Relaxed surfaces of Zr5B8SnCd4 (R3m)

Miller indices refer to the conventional cell with roughly a = 3.2 Å, c = 87.2 Å. A slab's termination, or an adsorbate's site, needn't be the most stable one. Unless it was free, the lattice is the bulk crystal's, which may come from another functional.

A (0001) slab (8 B, 4 Cd, 1 Sn and 5 Zr atoms), relaxed in r2SCAN with the first 14 atoms held:
18
Lattice="3.1941 0 0 -1.5971 2.7662 0 0 0 41.221" pbc="T T F"
Cd 0 0 12.282
Cd 0 1.844 14.694
Zr 0 0 17.206
B 1.597 0.922 18.901
B 0 1.844 18.908
Zr 0 0 20.678
B 1.597 0.922 22.449
B 0 1.844 22.45
Zr 0 0 24.221
B 1.597 0.922 25.991
B 0 1.844 25.99
Zr 0 0 27.759
B 1.597 0.922 29.538
B 0 1.844 29.527
Cd 0 0 7.287
Cd 0 1.844 9.839
Zr 0 0 31.229
Sn 0 1.844 33.863

A (0001) slab (8 B, 4 Cd, 1 Sn and 5 Zr atoms), relaxed in r2SCAN with the first 14 atoms held:
18
Lattice="3.1941 0 0 -1.5971 2.7662 0 0 0 41.6852" pbc="T T F"
Cd 0 0 12.321
Zr 1.597 0.922 14.834
B 0 0 16.536
B 0 1.844 16.529
Zr 1.597 0.922 18.306
B 0 0 20.077
B 0 1.844 20.076
Zr 1.597 0.922 21.849
B 0 0 23.617
B 0 1.844 23.619
Zr 1.597 0.922 25.386
B 0 0 27.154
B 0 1.844 27.165
Zr 1.597 0.922 28.869
Cd 0 0 7.33
Cd 1.597 0.922 9.872
Sn 0 0 31.415
Cd 0 0 34.412

A (1 0 -1 16) slab (40 B, 20 Cd, 5 Sn and 25 Zr atoms), relaxed in r2SCAN with the first 40 atoms held:
90
Lattice="3.1941 0 0 0 32.5882 0 0 0 28.885" pbc="T T F"
Cd 1.597 7.688 12.149
B 0 21.824 12.211
Zr 1.597 23.822 12.231
B 0 25.816 12.252
Cd 0 5.155 12.401
Cd 0 13.24 12.433
Cd 1.597 10.672 12.703
Zr 0 16.314 12.94
B 1.597 18.25 12.991
B 1.597 26.235 13.074
Zr 0 28.228 13.096
B 1.597 30.222 13.117
Sn 0 2.626 13.685
B 0 18.661 13.817
Zr 1.597 20.663 13.835
B 0 22.66 13.855
B 0 30.649 13.935
Zr 1.597 -0.002 13.986
Cd 0 8.941 14.616
B 1.597 23.076 14.677
Zr 0 25.074 14.697
B 1.597 27.069 14.719
Cd 1.597 6.408 14.868
Cd 1.597 14.492 14.899
Cd 0 11.924 15.169
Zr 1.597 17.567 15.407
B 0 19.502 15.458
B 0 27.487 15.54
Zr 1.597 29.481 15.562
B 0 31.475 15.584
Sn 1.597 3.878 16.152
B 1.597 19.913 16.283
Zr 0 21.915 16.301
B 1.597 23.912 16.321
B 1.597 31.902 16.401
Zr 0 1.25 16.452
Cd 1.597 10.193 17.082
B 0 24.329 17.144
Zr 1.597 26.326 17.164
B 0 28.321 17.185
Cd 0 10.933 7.337
Zr 0 14.074 7.822
Cd 1.597 8.415 7.928
B 1.597 15.743 8.202
B 0 16.2 8.88
Zr 1.597 18.223 8.906
B 0 20.073 9.075
Cd 0 6.323 9.449
B 1.597 20.561 9.713
Cd 1.597 12.11 9.782
Zr 0 22.58 9.764
B 1.597 24.439 9.914
Cd 1.597 3.861 10.126
Cd 0 9.52 10.342
Zr 1.597 15.074 10.486
B 0 17.027 10.51
B 0 24.943 10.547
Zr 1.597 26.944 10.639
B 0 28.836 10.764
Sn 1.597 1.128 10.897
B 1.597 17.434 11.327
Zr 0 19.418 11.42
B 1.597 21.417 11.382
B 1.597 29.329 11.383
Zr 0 31.212 11.505
Cd 0 15.698 17.355
Cd 0 7.707 17.554
Zr 0 18.921 17.839
Cd 1.597 13.207 17.981
B 1.597 20.792 18.017
B 1.597 28.729 18.014
Zr 0 30.73 17.976
B 1.597 0.13 18.071
B 0 21.274 18.635
Zr 1.597 23.194 18.756
B 0 25.197 18.843
B 0 0.555 18.881
Zr 1.597 2.522 18.919
Sn 0 5.204 18.949
B 1.597 25.7 19.48
Cd 0 11.084 19.554
Zr 0 27.56 19.633
B 1.597 29.581 19.675
B 0 30.076 20.31
B 0 1.333 20.543
Cd 1.597 8.781 20.499
Zr 1.597 31.924 20.485
B 1.597 1.813 21.198
Zr 0 3.5 21.599
Sn 1.597 6.133 21.628

A (1 0 -1 13) slab (40 B, 20 Cd, 5 Sn and 25 Zr atoms), relaxed in r2SCAN with the first 46 atoms held:
90
Lattice="3.1941 0 0 -1.5971 31.4329 0 0 0 30.1048" pbc="T T F"
Cd 1.597 7.737 11.935
Cd 0 10.318 11.868
B 1.597 26.502 12.174
B 0 18.894 12.32
Sn 1.597 31.072 12.283
Zr 0 28.428 12.376
Zr 1.597 20.884 12.496
Zr 0 13.344 12.614
B 0 22.87 12.674
B 1.597 15.269 12.817
B 1.597 23.223 13.526
Cd 0 5.861 13.706
B 0 15.614 13.673
Zr 0 25.209 13.704
Cd 1.597 3.316 13.758
Zr 1.597 17.608 13.847
B 1.597 27.195 13.882
B 0 19.598 14.024
Cd 1.597 11.373 14.425
Cd 0 8.792 14.492
B 0 27.556 14.731
Sn 1.597 0.694 14.84
B 1.597 19.948 14.877
Zr 1.597 29.483 14.933
Zr 0 21.939 15.053
Zr 1.597 14.399 15.171
B 1.597 23.925 15.231
B 0 16.324 15.375
B 0 24.278 16.083
B 1.597 16.669 16.23
Cd 0 4.371 16.316
Cd 1.597 6.916 16.263
Zr 1.597 26.264 16.262
Zr 0 18.663 16.404
B 0 28.25 16.44
B 1.597 20.652 16.581
Cd 1.597 9.847 17.049
Cd 0 12.428 16.982
B 1.597 28.611 17.288
Sn 0 1.749 17.397
B 0 21.003 17.434
Zr 0 30.538 17.491
Zr 1.597 22.993 17.611
Zr 0 15.453 17.729
B 0 24.98 17.788
B 1.597 17.379 17.932
Zr 0 11.64 7.31
B 1.597 13.228 7.835
B 0 13.62 8.56
Cd 1.597 9.397 8.81
Zr 1.597 15.603 8.753
B 0 17.426 9.065
Cd 0 6.963 9.434
B 1.597 17.856 9.74
Zr 0 19.867 9.944
Zr 1.597 12.304 10.042
B 1.597 21.711 10.239
B 0 14.261 10.254
Cd 1.597 4.759 10.77
B 0 22.161 10.913
B 1.597 14.596 11.099
Zr 1.597 24.176 11.17
Zr 0 16.568 11.347
Cd 0 2.335 11.355
B 1.597 18.564 11.462
B 0 26.072 11.46
B 0 17.828 18.64
B 1.597 25.317 18.647
Cd 0 7.875 18.689
Zr 0 27.314 18.764
Zr 1.597 19.702 18.944
B 1.597 29.287 19.017
Cd 1.597 5.419 19.174
B 0 21.718 19.194
Cd 1.597 13.33 19.428
Cd 0 10.782 19.913
B 1.597 22.171 19.869
B 0 29.64 19.859
Zr 0 0.161 20.062
Zr 0 24.015 20.167
Sn 1.597 2.811 20.316
B 1.597 26.028 20.368
B 0 26.468 21.039
Cd 1.597 8.526 21.249
Zr 1.597 28.292 21.36
B 0 30.272 21.576
Cd 0 6.199 22.114
B 1.597 30.693 22.268
Zr 1.597 0.893 22.827
Sn 0 3.501 23.089

A (0 1 -1 17) slab (40 B, 20 Cd, 5 Sn and 25 Zr atoms), relaxed in r2SCAN with the first 36 atoms held:
90
Lattice="3.1941 0 0 1.5971 33.0159 0 0 0 28.3552" pbc="T T F"
B 1.597 11.319 11.887
Zr 3.194 13.316 11.916
B 1.597 15.312 11.945
Sn 1.597 23.866 12.369
B 3.194 6.889 12.64
Zr 1.597 8.884 12.669
B 3.194 10.88 12.698
B 3.194 18.861 12.812
Zr 1.597 20.808 12.815
Cd 1.597 1.866 13.074
Cd 1.597 29.326 13.219
B 1.597 6.445 13.448
Zr 3.194 4.515 13.455
B 1.597 14.435 13.568
Zr 3.194 16.429 13.596
B 1.597 18.433 13.629
Cd 3.194 31.884 13.552
Cd 1.597 26.362 13.716
B 3.194 10.006 14.321
Zr 1.597 12.003 14.351
B 3.194 13.998 14.38
Sn 3.194 22.552 14.804
B 1.597 5.576 15.075
Zr 3.194 7.571 15.103
B 1.597 9.567 15.132
B 1.597 17.548 15.247
Zr 3.194 19.494 15.249
Cd 3.194 0.553 15.508
Cd 3.194 28.012 15.654
Zr 1.597 3.202 15.889
B 3.194 5.131 15.883
B 3.194 13.121 16.002
Zr 1.597 15.116 16.03
Cd 1.597 30.571 15.986
B 3.194 17.119 16.063
Cd 3.194 25.049 16.15
Sn 1.597 26.186 7.071
Zr 1.597 23.183 7.699
B 3.194 21.484 8.057
Zr 3.194 19.002 8.734
B 1.597 21.018 8.725
Cd 1.597 28.56 8.801
B 1.597 17.142 8.857
Zr 1.597 14.614 9.477
B 3.194 16.637 9.482
B 3.194 12.749 9.587
Sn 3.194 25.145 9.58
Zr 3.194 10.221 10.244
B 1.597 12.229 10.209
B 1.597 8.3 10.329
B 1.597 20.169 10.352
Zr 3.194 22.156 10.366
Cd 3.194 30.649 10.445
Cd 3.194 3.144 10.657
Cd 3.194 0.147 10.988
Zr 1.597 5.928 11.017
B 3.194 7.811 10.95
B 3.194 15.741 11.126
Zr 1.597 17.743 11.21
B 3.194 19.74 11.162
Cd 3.194 27.532 11.303
Zr 3.194 10.69 16.732
B 1.597 8.715 16.774
B 1.597 12.682 16.817
B 3.194 4.291 17.525
Zr 1.597 6.273 17.486
B 3.194 8.272 17.573
Sn 1.597 21 17.582
Zr 1.597 18.03 17.68
B 3.194 16.167 17.788
Cd 1.597 26.797 17.989
Cd 3.194 32.279 18.067
Zr 3.194 1.909 18.298
B 1.597 3.852 18.326
B 1.597 15.662 18.388
B 1.597 11.761 18.465
Zr 3.194 13.758 18.455
Cd 3.194 29.342 18.527
Cd 1.597 23.649 18.683
B 3.194 11.248 19.08
B 3.194 7.37 19.221
Zr 1.597 9.396 19.21
B 1.597 6.864 19.846
B 1.597 2.989 19.94
Zr 3.194 5.008 19.965
Cd 3.194 25.531 20.373
B 3.194 2.468 20.589
Cd 1.597 31.079 20.662
Zr 1.597 0.789 20.898
Cd 1.597 28.06 20.939

A (1 0 -1 10) slab (32 B, 16 Cd, 4 Sn and 20 Zr atoms), relaxed in r2SCAN with the first 28 atoms held:
72
Lattice="3.1941 0 0 0 30.4855 0 0 0 25.3541" pbc="T T F"
Zr 0 18.778 10.844
B 0 24.333 11.016
Cd 1.597 8.69 11.143
B 1.597 20.68 11.208
Cd 0 11.231 11.304
Zr 1.597 26.302 11.359
B 1.597 1.441 11.508
B 0 28.266 11.702
Zr 0 3.344 11.872
Sn 1.597 5.987 12.001
B 0 20.952 12.089
Cd 0 14.085 12.333
Zr 1.597 22.925 12.43
Cd 1.597 16.663 12.482
B 1.597 28.547 12.581
B 0 24.892 12.773
Zr 0 0.025 12.925
B 1.597 1.989 13.269
Zr 1.597 19.615 13.48
B 1.597 25.17 13.652
Cd 0 9.527 13.779
B 0 21.517 13.844
Cd 1.597 12.067 13.941
Zr 0 27.138 13.995
B 0 2.278 14.145
B 1.597 29.103 14.339
Zr 1.597 4.181 14.508
Sn 0 6.823 14.637
B 0 23.413 7.839
Zr 0 28.898 7.755
B 1.597 0.184 8.136
Zr 1.597 18.191 8.132
B 1.597 23.549 8.318
Cd 1.597 10.448 8.516
Cd 0 7.86 8.672
B 0 19.784 8.692
B 0 0.561 8.821
Zr 0 25.561 8.762
Sn 0 4.998 9.023
B 1.597 27.481 9.105
Zr 1.597 2.404 9.225
B 1.597 20.125 9.454
Cd 1.597 13.267 9.578
Cd 0 15.856 9.589
Zr 0 22.075 9.782
B 0 27.757 9.951
B 1.597 24.075 10.134
Zr 1.597 29.664 10.354
B 0 1.153 10.649
B 1.597 21.787 14.712
Cd 1.597 14.823 15.046
Cd 0 17.429 14.973
Zr 0 23.772 14.997
B 0 29.37 15.22
B 1.597 25.683 15.402
Zr 1.597 0.893 15.585
B 0 2.849 15.92
Zr 0 20.54 16.182
B 0 25.955 16.247
B 1.597 22.4 16.522
Zr 1.597 27.886 16.589
B 1.597 3.211 16.665
Cd 0 12.747 16.718
Cd 1.597 10.273 16.762
B 0 29.89 17.039
Zr 0 4.875 17.211
B 0 22.78 17.211
Sn 1.597 7.487 17.457
B 1.597 30.035 17.517
Cd 0 15.65 17.611
Cd 1.597 18.242 17.562
Zr 1.597 24.544 17.597

A (1 0 -1 13) slab (40 B, 20 Cd, 5 Sn and 25 Zr atoms), relaxed in r2SCAN with the first 31 atoms held:
90
Lattice="3.1941 0 0 -1.5971 31.4329 0 0 0 27.639" pbc="T T F"
Zr 0 21.783 11.556
B 0 31.309 11.616
B 1.597 23.708 11.759
B 0 0.229 12.468
Zr 1.597 2.215 12.646
Cd 0 14.3 12.648
B 0 24.053 12.614
Cd 1.597 11.755 12.7
B 0 4.201 12.824
Zr 1.597 26.047 12.789
B 0 28.037 12.966
Cd 0 17.231 13.434
Cd 1.597 19.812 13.366
B 1.597 4.563 13.672
Sn 1.597 9.133 13.782
B 1.597 28.387 13.819
Zr 0 6.489 13.875
Zr 0 30.377 13.995
Zr 1.597 22.838 14.113
B 0 0.931 14.173
B 0 24.763 14.316
B 1.597 1.284 15.025
Zr 0 3.27 15.203
Cd 1.597 15.355 15.205
B 1.597 25.108 15.171
Cd 0 12.81 15.257
Zr 0 27.102 15.346
B 1.597 5.256 15.381
B 1.597 29.091 15.523
Cd 0 20.867 15.923
Cd 1.597 18.286 15.991
Cd 0 12.188 7.415
Zr 1.597 0.1 7.624
B 0 22.187 7.597
Zr 1.597 24.004 7.66
B 0 1.912 7.842
Cd 1.597 9.644 7.814
B 0 25.878 8.015
Cd 0 15.119 8.072
Cd 1.597 17.713 8.12
Sn 1.597 6.793 8.264
B 1.597 2.346 8.489
Zr 0 4.224 8.724
Zr 1.597 20.862 8.692
B 1.597 26.282 8.69
Zr 0 28.245 8.907
B 1.597 30.24 9.091
B 0 22.744 9.236
B 0 30.595 9.907
Cd 1.597 13.314 10.025
Zr 0 1.108 10.141
B 1.597 23.03 10.063
B 1.597 3.107 10.257
Cd 0 10.756 10.282
Zr 0 25.013 10.289
B 1.597 26.997 10.413
Cd 0 18.83 10.651
Cd 1.597 16.207 10.883
Sn 0 7.984 11.015
B 0 3.479 11.087
B 0 27.358 11.246
Zr 1.597 5.386 11.274
Zr 1.597 29.331 11.445
B 0 5.655 16.215
Zr 1.597 7.601 16.399
B 0 29.43 16.378
Zr 0 0 16.496
Sn 0 10.28 16.574
Zr 0 23.907 16.686
B 1.597 1.971 16.755
B 1.597 25.816 16.839
B 0 2.321 17.598
B 0 26.182 17.641
Zr 1.597 4.38 17.771
B 0 6.359 17.927
Cd 0 16.342 17.918
Zr 1.597 28.147 17.979
B 0 30.147 18.082
Cd 1.597 13.831 18.184
Cd 1.597 21.91 18.461
B 1.597 6.777 18.634
Cd 0 19.269 18.592
B 1.597 30.584 18.751
Zr 1.597 0.909 19.085
Zr 0 8.455 19.112
Sn 1.597 11.111 19.237
Zr 1.597 25.179 19.246
B 0 26.79 19.245
B 0 3.001 19.373
B 1.597 3.187 19.816

A (1 0 -1 10) slab (32 B, 16 Cd, 4 Sn and 20 Zr atoms), relaxed in r2SCAN with the first 37 atoms held:
72
Lattice="3.1941 0 0 0 30.4855 0 0 0 28.9761" pbc="T T F"
Zr 0 0.025 11.854
B 1.597 1.989 12.198
Zr 1.597 19.615 12.409
B 1.597 25.17 12.581
Cd 0 9.527 12.708
B 0 21.517 12.773
Cd 1.597 12.067 12.87
Zr 0 27.138 12.924
B 0 2.278 13.074
B 1.597 29.103 13.268
Zr 1.597 4.181 13.437
Sn 0 6.823 13.566
B 1.597 21.789 13.654
Cd 1.597 14.922 13.899
Cd 0 17.499 14.048
Zr 0 23.761 13.996
B 0 29.383 14.146
B 1.597 25.729 14.339
Zr 1.597 0.861 14.491
B 0 2.825 14.835
Zr 0 20.452 15.046
B 0 26.007 15.218
Cd 1.597 10.364 15.345
B 1.597 22.353 15.41
Cd 0 12.904 15.506
Zr 1.597 27.975 15.561
B 1.597 3.115 15.71
B 0 29.94 15.905
Zr 0 5.018 16.074
Sn 1.597 7.66 16.203
B 0 22.625 16.291
Cd 0 15.758 16.535
Zr 1.597 24.598 16.632
Cd 1.597 18.336 16.685
B 1.597 30.22 16.783
B 0 26.565 16.975
Zr 0 1.698 17.127
B 0 20.054 7.845
B 1.597 20.204 8.317
Zr 0 22.236 8.749
B 1.597 24.025 9.233
Zr 0 18.835 9.767
B 0 24.372 9.932
B 1.597 20.737 10.133
Zr 1.597 26.341 10.295
B 0 28.144 10.746
B 0 20.994 11.007
Cd 1.597 16.634 11.258
Cd 0 14.139 11.381
Zr 1.597 22.933 11.417
B 1.597 28.544 11.45
B 0 24.918 11.705
B 1.597 3.645 17.504
Zr 1.597 21.325 17.652
B 1.597 26.944 17.722
Cd 1.597 13.682 17.999
Zr 0 28.773 18.184
Cd 0 11.211 18.334
B 0 3.933 18.372
B 1.597 0.271 18.592
Zr 1.597 5.864 18.711
Sn 0 8.495 19.236
Cd 0 19.132 19.202
B 0 0.658 19.304
Cd 1.597 16.53 19.446
Zr 1.597 2.463 19.764
B 0 4.437 20.129
Cd 0 14.174 20.605
B 1.597 4.807 20.854
Cd 1.597 11.78 21.285
Zr 0 6.383 21.538
Sn 1.597 8.983 22.013

A (10-17) slab (32 B, 16 Cd, 4 Sn and 20 Zr atoms), relaxed in r2SCAN with the first 32 atoms held:
72
Lattice="3.1941 0 0 -1.5971 29.7658 0 0 0 27.9902" pbc="T T F"
Zr 0 24.507 11.617
Cd 1.597 11.043 11.774
Zr 0 5.653 12.027
B 1.597 26.436 12.133
Cd 0 13.559 12.16
B 1.597 0.328 12.265
Sn 1.597 8.274 12.389
Zr 0 21.118 12.37
Zr 0 2.253 12.782
B 1.597 22.979 12.901
B 0 26.635 13.033
B 1.597 4.179 13.299
Cd 0 16.311 13.437
Zr 1.597 28.566 13.549
Cd 1.597 18.865 13.815
B 0 23.172 13.802
B 1.597 0.726 14.066
B 0 4.39 14.196
Zr 1.597 25.107 14.317
Cd 0 11.642 14.474
Zr 1.597 6.253 14.727
B 0 27.036 14.833
Cd 1.597 14.158 14.86
B 0 0.928 14.965
Sn 0 8.873 15.089
Zr 1.597 21.717 15.07
Zr 1.597 2.853 15.482
B 0 23.579 15.601
B 1.597 27.235 15.734
B 0 4.779 15.999
Cd 1.597 16.91 16.138
Zr 0 29.165 16.249
B 1.597 21.914 7.85
B 0 22.026 8.331
Zr 1.597 24.017 8.927
B 0 29.466 9.007
B 1.597 29.565 9.484
B 0 25.762 9.555
Zr 1.597 20.551 9.669
Zr 1.597 1.794 10.119
B 0 22.416 10.191
B 1.597 26.028 10.304
B 0 3.557 10.727
Zr 0 27.936 10.817
Cd 1.597 15.751 10.859
Cd 0 18.243 10.972
B 1.597 22.602 11.085
B 0 0.156 11.355
B 1.597 3.848 11.445
Cd 0 19.414 16.424
B 1.597 23.784 16.463
B 0 1.299 16.781
B 1.597 4.995 16.891
Zr 0 25.753 16.993
Zr 0 6.872 17.43
Cd 0 14.719 17.413
Cd 1.597 12.234 17.533
B 1.597 1.504 17.643
B 1.597 27.626 17.59
Zr 0 22.357 17.727
Zr 0 3.455 18.147
Sn 1.597 9.446 18.173
B 0 27.939 18.333
B 1.597 5.324 18.7
Zr 1.597 29.688 18.864
Cd 1.597 20.012 19.016
Cd 0 17.421 19.107
B 0 5.603 19.465
Cd 1.597 14.977 20.055
Zr 1.597 7.133 20.284
Cd 0 12.533 20.518
Sn 0 9.676 20.98

A (01-15) slab (32 B, 16 Cd, 4 Sn and 20 Zr atoms), relaxed in r2SCAN with the first 38 atoms held:
72
Lattice="3.1941 0 0 1.5971 29.4211 0 0 0 29.0677" pbc="T T F"
Zr 1.597 1.326 11.776
B 1.597 25.359 11.855
Cd 1.597 15.028 12.083
B 3.194 21.71 12.21
Zr 1.597 4.766 12.322
B 1.597 28.856 12.41
Cd 3.194 12.504 12.616
B 3.194 25.214 12.766
Zr 1.597 19.891 12.855
B 3.194 2.928 12.964
B 3.194 28.713 13.321
Cd 3.194 17.266 13.372
Zr 1.597 23.321 13.399
Sn 3.194 7.07 13.621
B 1.597 2.794 13.876
B 3.194 21.428 14.032
Zr 1.597 26.82 13.954
Cd 3.194 9.872 14.066
Zr 3.194 0.892 14.508
B 3.194 24.926 14.587
Cd 3.194 14.595 14.815
B 1.597 21.276 14.942
Zr 3.194 4.332 15.054
B 3.194 28.422 15.142
Cd 1.597 12.07 15.348
B 1.597 24.78 15.498
Zr 3.194 19.458 15.587
B 1.597 2.494 15.696
Cd 1.597 16.832 16.104
Zr 3.194 22.887 16.131
B 1.597 28.279 16.053
Sn 1.597 6.637 16.353
B 3.194 2.36 16.608
Zr 3.194 26.386 16.686
Cd 1.597 9.438 16.798
B 1.597 20.995 16.764
Zr 1.597 0.459 17.24
B 1.597 24.492 17.319
B 3.194 3.603 7.826
B 1.597 3.557 8.317
Zr 3.194 1.611 9.062
Zr 3.194 5.128 9.538
B 3.194 29.321 9.807
B 1.597 3.32 10.213
Sn 1.597 7.51 10.525
B 1.597 29.092 10.559
Zr 3.194 23.675 10.779
B 3.194 3.194 11.116
Zr 3.194 27.272 11.247
B 1.597 21.944 11.42
Cd 1.597 10.209 11.475
Cd 1.597 14.145 17.664
B 3.194 20.825 17.666
Zr 1.597 3.877 17.764
B 1.597 28.041 17.9
Cd 3.194 11.644 17.99
B 3.194 24.375 18.237
Zr 1.597 18.981 18.277
B 3.194 27.794 18.656
Cd 3.194 16.395 18.816
Zr 1.597 22.42 18.892
Sn 3.194 6.006 19.219
Zr 1.597 26.094 19.377
B 3.194 20.501 19.47
Cd 3.194 8.806 19.819
B 3.194 24.127 20.121
B 1.597 20.256 20.267
Cd 1.597 11.149 20.611
Cd 3.194 13.697 20.594
B 1.597 24.062 20.604
Zr 3.194 18.786 21.116
Cd 1.597 16.134 21.472

A (0 1 -1 11) slab (32 B, 16 Cd, 4 Sn and 20 Zr atoms), relaxed in r2SCAN with the first 39 atoms held:
72
Lattice="3.1941 0 0 1.5971 30.7769 0 0 0 28.6988" pbc="T T F"
Cd 1.597 15.858 11.698
Sn 3.194 7.753 11.799
Cd 3.194 13.279 11.775
Zr 3.194 24.697 11.854
B 3.194 30.319 11.863
B 1.597 22.722 12.141
Zr 3.194 4.804 12.723
Cd 3.194 10.431 12.734
B 1.597 30.017 12.734
B 1.597 2.882 13.029
B 3.194 22.411 13.009
Zr 3.194 28.041 13.021
Zr 1.597 20.507 13.321
B 1.597 26.065 13.308
Cd 3.194 17.831 13.364
B 3.194 2.588 13.903
Zr 1.597 0.605 14.187
B 3.194 25.76 14.178
Cd 3.194 14.946 14.31
Sn 1.597 6.842 14.411
Cd 1.597 12.367 14.387
Zr 1.597 23.785 14.465
B 1.597 29.408 14.475
B 3.194 21.81 14.753
Zr 1.597 3.893 15.335
Cd 1.597 9.52 15.346
B 3.194 29.105 15.346
B 3.194 1.97 15.64
B 1.597 21.499 15.621
Zr 1.597 27.13 15.633
Zr 3.194 19.595 15.933
B 3.194 25.153 15.92
Cd 1.597 16.919 15.976
B 1.597 1.676 16.515
B 1.597 24.849 16.79
Zr 1.597 30.47 16.799
Cd 1.597 14.034 16.922
Sn 3.194 5.93 17.023
Cd 3.194 11.456 16.998
Zr 3.194 6.302 7.364
B 1.597 4.707 7.948
B 3.194 4.345 8.676
Sn 1.597 8.56 8.682
Zr 1.597 2.36 8.99
B 3.194 0.55 9.398
B 1.597 0.15 10.094
Zr 1.597 5.721 10.133
Cd 1.597 11.063 10.181
B 3.194 3.767 10.406
Zr 1.597 28.927 10.414
B 3.194 27.113 10.814
B 1.597 3.476 11.27
B 1.597 26.687 11.509
Zr 3.194 1.521 11.623
Zr 3.194 22.865 17.028
B 3.194 28.476 17.147
B 1.597 20.915 17.383
B 1.597 28.055 17.842
Cd 3.194 8.519 18.215
B 3.194 20.613 18.243
Zr 3.194 26.233 18.239
Zr 1.597 18.682 18.534
Cd 3.194 16.028 18.557
B 1.597 24.233 18.566
B 3.194 23.831 19.261
Cd 1.597 10.623 19.524
Zr 1.597 22.018 19.669
Cd 3.194 13.13 19.871
B 3.194 20.028 19.967
B 1.597 19.64 20.699
Cd 1.597 15.395 21.127
Zr 3.194 18.057 21.302

A (0 1 -1 14) slab (40 B, 20 Cd, 5 Sn and 25 Zr atoms), relaxed in r2SCAN with the first 49 atoms held:
90
Lattice="3.1941 0 0 0 31.7959 0 0 0 30.2039" pbc="T T F"
Zr 0 21.552 11.821
B 1.597 19.561 11.945
Cd 1.597 6.992 12.415
B 1.597 11.585 12.438
Zr 0 9.662 12.592
Sn 0 27.749 12.556
B 0 19.188 12.788
Zr 1.597 17.196 12.912
Cd 0 1.462 12.985
B 0 15.203 13.036
Cd 1.597 4.039 13.121
Zr 0 24.735 13.234
B 1.597 22.793 13.381
Cd 0 30.342 13.708
B 1.597 14.827 13.878
Zr 0 12.835 14.002
B 1.597 10.843 14.126
B 0 22.429 14.228
Zr 1.597 20.429 14.348
B 0 18.438 14.473
Cd 0 5.869 14.943
B 0 10.462 14.966
Zr 1.597 8.539 15.12
Sn 1.597 26.626 15.084
B 1.597 18.065 15.316
Zr 0 16.073 15.44
Cd 1.597 0.339 15.513
Cd 0 2.916 15.649
B 1.597 14.079 15.564
Zr 1.597 23.611 15.762
B 0 21.67 15.909
Cd 1.597 29.219 16.235
B 0 13.704 16.406
Zr 1.597 11.712 16.53
B 0 9.72 16.654
B 1.597 21.306 16.756
Zr 0 19.306 16.876
B 1.597 17.315 17.001
Cd 1.597 4.746 17.471
B 1.597 9.339 17.494
Zr 0 7.416 17.648
Sn 0 25.503 17.612
B 0 16.942 17.844
Zr 1.597 14.95 17.968
Cd 0 31.012 18.041
B 0 12.956 18.092
Cd 1.597 1.793 18.177
Zr 0 22.488 18.29
B 1.597 20.547 18.437
Sn 0 29.606 7.04
Zr 0 26.701 7.944
B 1.597 25.041 8.439
Cd 0 0.259 8.605
B 0 24.627 9.137
Zr 1.597 22.617 9.286
B 0 20.766 9.539
Sn 1.597 28.803 9.662
Cd 1.597 2.462 10.028
B 1.597 20.308 10.207
Zr 0 18.292 10.383
B 1.597 16.438 10.633
Cd 0 4.949 10.702
Zr 1.597 25.89 10.689
B 0 23.908 10.822
Cd 1.597 31.305 11.214
B 0 15.963 11.293
Zr 1.597 13.942 11.493
B 0 12.021 11.735
B 1.597 23.541 11.661
B 1.597 12.598 18.94
Zr 0 10.599 19.004
Cd 0 27.992 19.02
B 0 20.112 19.148
B 1.597 8.622 19.197
Zr 1.597 18.198 19.386
B 0 16.181 19.586
Cd 0 3.655 19.992
B 0 8.251 20.028
Zr 1.597 6.305 20.176
B 1.597 15.712 20.247
Zr 0 13.854 20.493
Cd 1.597 29.981 20.494
B 1.597 11.832 20.651
Cd 0 0.667 21.052
B 0 11.377 21.313
Zr 1.597 9.539 21.573
B 0 7.533 21.701
B 1.597 7.087 22.405
Cd 1.597 2.834 22.498
Zr 0 5.468 22.887

A (0 1 -1 14) slab (40 B, 20 Cd, 5 Sn and 25 Zr atoms), relaxed in r2SCAN with the first 31 atoms held:
90
Lattice="3.1941 0 0 0 31.7959 0 0 0 27.5158" pbc="T T F"
B 0 0.119 11.589
Cd 0 19.345 12.059
B 0 23.939 12.081
Sn 1.597 8.307 12.2
Zr 1.597 22.015 12.236
B 1.597 31.541 12.432
Cd 1.597 13.816 12.629
Zr 0 29.549 12.556
B 1.597 27.556 12.679
Cd 0 16.392 12.765
Zr 1.597 5.292 12.878
B 0 3.351 13.025
Cd 1.597 10.899 13.351
B 0 27.181 13.522
Zr 1.597 25.188 13.645
B 0 23.197 13.77
B 1.597 2.986 13.872
Zr 0 0.986 13.992
B 1.597 30.791 14.117
Cd 1.597 18.222 14.586
B 1.597 22.816 14.609
Sn 0 7.184 14.727
Zr 0 20.892 14.764
B 0 30.418 14.96
Zr 1.597 28.426 15.084
Cd 0 12.693 15.157
B 0 26.433 15.207
Cd 1.597 15.269 15.293
Zr 0 4.169 15.406
B 1.597 2.228 15.553
Cd 0 9.776 15.879
Cd 1.597 15.936 7.452
Zr 1.597 7.209 7.627
Zr 0 31.685 7.591
B 1.597 29.892 7.784
Cd 0 18.473 7.87
B 0 5.558 8.092
Cd 1.597 13.047 8.18
B 0 29.435 8.437
Zr 1.597 27.445 8.62
B 1.597 5.164 8.811
B 0 25.557 8.863
Zr 0 3.208 8.969
B 1.597 1.203 9.084
Sn 0 9.378 9.053
Cd 1.597 20.533 9.386
B 1.597 25.114 9.511
Zr 0 23.245 9.716
B 0 0.838 9.892
Cd 0 14.897 10.077
B 0 28.659 10.15
Zr 1.597 30.672 10.084
Zr 0 6.435 10.344
Cd 1.597 17.476 10.351
B 1.597 4.469 10.494
Cd 0 11.832 10.671
B 1.597 28.289 10.985
Zr 0 26.327 11.17
B 0 4.093 11.319
B 1.597 24.335 11.254
Zr 1.597 2.095 11.463
B 1.597 26.042 16.032
Zr 0 24.057 16.108
B 1.597 22.082 16.307
B 0 1.863 16.389
Zr 1.597 31.641 16.456
B 0 29.667 16.66
Cd 0 17.105 17.135
B 0 21.713 17.141
Zr 1.597 19.76 17.288
Sn 1.597 5.919 17.531
B 1.597 29.295 17.496
Zr 0 27.243 17.628
B 1.597 25.248 17.73
Cd 1.597 11.658 17.774
Zr 1.597 2.925 18.004
B 0 1.055 18.086
Cd 1.597 8.701 18.195
Cd 0 14.122 18.233
B 0 24.821 18.418
B 1.597 0.618 18.736
Zr 1.597 22.991 18.68
B 0 20.991 18.815
Zr 0 30.618 19.019
B 1.597 28.548 19.259
B 1.597 20.549 19.515
Cd 1.597 16.307 19.648
B 0 28.351 19.712
Sn 0 4.789 20.037
Zr 0 18.94 20.013
